Relaxed structures from a DFT study of the gas-phase abstraction WO2Cl2 + SiH3 → WO2Cl + SiH3Cl

They can include metastable forms and fragments. Learned potentials proposed many of the starting structures.

The products' complex (2 Cl, 3 H, 2 O, 1 Si and 1 W atoms, doublet), relaxed in ωB97X-D3(BJ):
9
pbc="F F F"
W 1.892 0.024 0.731
Cl 0.052 1.265 1.46
Cl 0.287 -0.966 -0.944
O 3.127 0.969 0.033
O 2.473 -1.089 1.886
Si -1.682 -0.133 -0.776
H -2.211 -0.501 0.544
H -2.353 -0.873 -1.864
H -1.584 1.303 -1.07

The reactants' complex (2 Cl, 3 H, 2 O, 1 Si and 1 W atoms, doublet), relaxed in ωB97X-D3(BJ):
9
pbc="F F F"
W -0.51 -0.823 -0.81
Cl -2.179 0.352 0.274
Cl -1.897 -2.111 -2.09
O 0.509 0.076 -1.835
O 0.452 -1.844 0.157
Si 0.758 0.908 0.899
H 0.311 0.56 2.263
H 2.185 0.609 0.659
H 0.371 2.272 0.484
